Relaxed structures from a DFT study of AlAs (F-43m); in tension along [111]

They can include metastable forms, forms that only their symmetry keeps from distorting, and reference structures, such as a clean host or a free molecule. Many lattices were held, and may come from another functional.

The crystal (AlAs), relaxed in r2SCAN with its tensile strain held at 1% and its other strains free:
{"group": "R3m", "cell": {"a": 4.005, "c": 9.928}, "sites": [["Al", "3a", 0, 0, 0.9995], ["As", "3a", 0, 0, 0.7505]]}

The crystal (AlAs), relaxed in r2SCAN with its tensile strain held at 2.5% and its other strains free:
{"group": "R3m", "cell": {"a": 3.995, "c": 10.075}, "sites": [["Al", "3a", 0, 0, 0.9987], ["As", "3a", 0, 0, 0.7513]]}

The crystal (AlAs), relaxed in r2SCAN with its tensile strain held at 5% and its other strains free:
{"group": "R3m", "cell": {"a": 3.979, "c": 10.321}, "sites": [["Al", "3a", 0, 0, 0.9978], ["As", "3a", 0, 0, 0.7522]]}

The crystal (AlAs), relaxed in r2SCAN with its tensile strain held at 7.5% and its other strains free:
{"group": "R3m", "cell": {"a": 3.966, "c": 10.567}, "sites": [["Al", "3a", 0, 0, 0.9973], ["As", "3a", 0, 0, 0.7527]]}

The crystal (AlAs), relaxed in r2SCAN with its tensile strain held at 10% and its other strains free:
{"group": "R3m", "cell": {"a": 3.956, "c": 10.813}, "sites": [["Al", "3a", 0, 0, 0.9971], ["As", "3a", 0, 0, 0.7529]]}

The crystal (AlAs), relaxed in r2SCAN with its tensile strain held at 12.5% and its other strains free:
{"group": "R3m", "cell": {"a": 3.949, "c": 11.058}, "sites": [["Al", "3a", 0, 0, 0.9975], ["As", "3a", 0, 0, 0.7525]]}

The crystal (AlAs), relaxed in r2SCAN with its tensile strain held at 15% and its other strains free:
{"group": "R3m", "cell": {"a": 3.945, "c": 11.304}, "sites": [["Al", "3a", 0, 0, 0.0017], ["As", "3a", 0, 0, 0.2483]]}

The crystal (AlAs), relaxed in r2SCAN with its tensile strain held at 20% and its other strains free:
{"group": "R3m", "cell": {"a": 3.946, "c": 11.796}, "sites": [["Al", "3a", 0, 0, 0.0016], ["As", "3a", 0, 0, 0.7484]]}

The crystal (AlAs), relaxed in r2SCAN with its tensile strain held at 18.75% and its other strains free:
{"group": "R3m", "cell": {"a": 3.944, "c": 11.673}, "sites": [["Al", "3a", 0, 0, 0.9994], ["As", "3a", 0, 0, 0.2506]]}

The crystal (AlAs), relaxed in r2SCAN with its tensile strain held at 17.5% and its other strains free:
{"group": "R3m", "cell": {"a": 3.944, "c": 11.55}, "sites": [["Al", "3a", 0, 0, 0.0003], ["As", "3a", 0, 0, 0.2497]]}

The crystal (AlAs), relaxed in PBEsol with its tensile strain held at 1% and its other strains free:
{"group": "R3m", "cell": {"a": 4.004, "c": 9.928}, "sites": [["Al", "3a", 0, 0, 0.9994], ["As", "3a", 0, 0, 0.7506]]}

The crystal (AlAs), relaxed in PBEsol with its tensile strain held at 2.5% and its other strains free:
{"group": "R3m", "cell": {"a": 3.993, "c": 10.075}, "sites": [["Al", "3a", 0, 0, 0.0014], ["As", "3a", 0, 0, 0.2486]]}

The crystal (AlAs), relaxed in PBEsol with its tensile strain held at 5% and its other strains free:
{"group": "R3m", "cell": {"a": 3.975, "c": 10.321}, "sites": [["Al", "3a", 0, 0, 0.9976], ["As", "3a", 0, 0, 0.7524]]}

The crystal (AlAs), relaxed in PBEsol with its tensile strain held at 7.5% and its other strains free:
{"group": "R3m", "cell": {"a": 3.962, "c": 10.567}, "sites": [["Al", "3a", 0, 0, 0.997], ["As", "3a", 0, 0, 0.753]]}

The crystal (AlAs), relaxed in PBEsol with its tensile strain held at 10% and its other strains free:
{"group": "R3m", "cell": {"a": 3.949, "c": 10.813}, "sites": [["Al", "3a", 0, 0, 0.9967], ["As", "3a", 0, 0, 0.7533]]}

The crystal (AlAs), relaxed in PBEsol with its tensile strain held at 12.5% and its other strains free:
{"group": "R3m", "cell": {"a": 3.941, "c": 11.058}, "sites": [["Al", "3a", 0, 0, 0.0032], ["As", "3a", 0, 0, 0.2468]]}

The crystal (AlAs), relaxed in PBEsol with its tensile strain held at 15% and its other strains free:
{"group": "R3m", "cell": {"a": 3.935, "c": 11.304}, "sites": [["Al", "3a", 0, 0, 0.0026], ["As", "3a", 0, 0, 0.2474]]}

The crystal (AlAs), relaxed in PBEsol with its tensile strain held at 20% and its other strains free:
{"group": "R3m", "cell": {"a": 3.933, "c": 11.796}, "sites": [["Al", "3a", 0, 0, 0.0001], ["As", "3a", 0, 0, 0.7499]]}

The crystal (AlAs), relaxed in PBEsol with its tensile strain held at 17.5% and its other strains free:
{"group": "R3m", "cell": {"a": 3.933, "c": 11.55}, "sites": [["Al", "3a", 0, 0, 0.9985], ["As", "3a", 0, 0, 0.7515]]}

The crystal (AlAs), relaxed in PBEsol with its tensile strain held at 22.5% and its other strains free:
{"group": "R3m", "cell": {"a": 3.938, "c": 12.041}, "sites": [["Al", "3a", 0, 0, 0.9977], ["As", "3a", 0, 0, 0.2523]]}

The crystal (AlAs), relaxed in RPBE with its tensile strain held at 1% and its other strains free:
{"group": "R3m", "cell": {"a": 4.072, "c": 10.092}, "sites": [["Al", "3a", 0, 0, 0.0005], ["As", "3a", 0, 0, 0.2495]]}

The crystal (AlAs), relaxed in RPBE with its tensile strain held at 2.5% and its other strains free:
{"group": "R3m", "cell": {"a": 4.062, "c": 10.241}, "sites": [["Al", "3a", 0, 0, 0.9988], ["As", "3a", 0, 0, 0.7512]]}

The crystal (AlAs), relaxed in RPBE with its tensile strain held at 5% and its other strains free:
{"group": "R3m", "cell": {"a": 4.047, "c": 10.491}, "sites": [["Al", "3a", 0, 0, 0.9981], ["As", "3a", 0, 0, 0.7519]]}

The crystal (AlAs), relaxed in RPBE with its tensile strain held at 7.5% and its other strains free:
{"group": "R3m", "cell": {"a": 4.035, "c": 10.741}, "sites": [["Al", "3a", 0, 0, 0.0024], ["As", "3a", 0, 0, 0.2476]]}

The crystal (AlAs), relaxed in RPBE with its tensile strain held at 10% and its other strains free:
{"group": "R3m", "cell": {"a": 4.025, "c": 10.991}, "sites": [["Al", "3a", 0, 0, 0.9976], ["As", "3a", 0, 0, 0.7524]]}

The crystal (AlAs), relaxed in RPBE with its tensile strain held at 12.5% and its other strains free:
{"group": "R3m", "cell": {"a": 4.019, "c": 11.241}, "sites": [["Al", "3a", 0, 0, 0.002], ["As", "3a", 0, 0, 0.248]]}

The crystal (AlAs), relaxed in RPBE with its tensile strain held at 15% and its other strains free:
{"group": "R3m", "cell": {"a": 4.015, "c": 11.49}, "sites": [["Al", "3a", 0, 0, 0.9989], ["As", "3a", 0, 0, 0.7511]]}

The crystal (AlAs), relaxed in RPBE with its tensile strain held at 17.5% and its other strains free:
{"group": "R3m", "cell": {"a": 4.014, "c": 11.74}, "sites": [["Al", "3a", 0, 0, 0.0004], ["As", "3a", 0, 0, 0.7496]]}

The crystal (AlAs), relaxed in RPBE with its tensile strain held at 20% and its other strains free:
{"group": "R3m", "cell": {"a": 4.016, "c": 11.99}, "sites": [["Al", "3a", 0, 0, 0.9975], ["As", "3a", 0, 0, 0.2525]]}

The crystal (AlAs), relaxed in RPBE with its tensile strain held at 16.25% and its other strains free:
{"group": "R3m", "cell": {"a": 4.015, "c": 11.615}, "sites": [["Al", "3a", 0, 0, 0.9997], ["As", "3a", 0, 0, 0.7503]]}
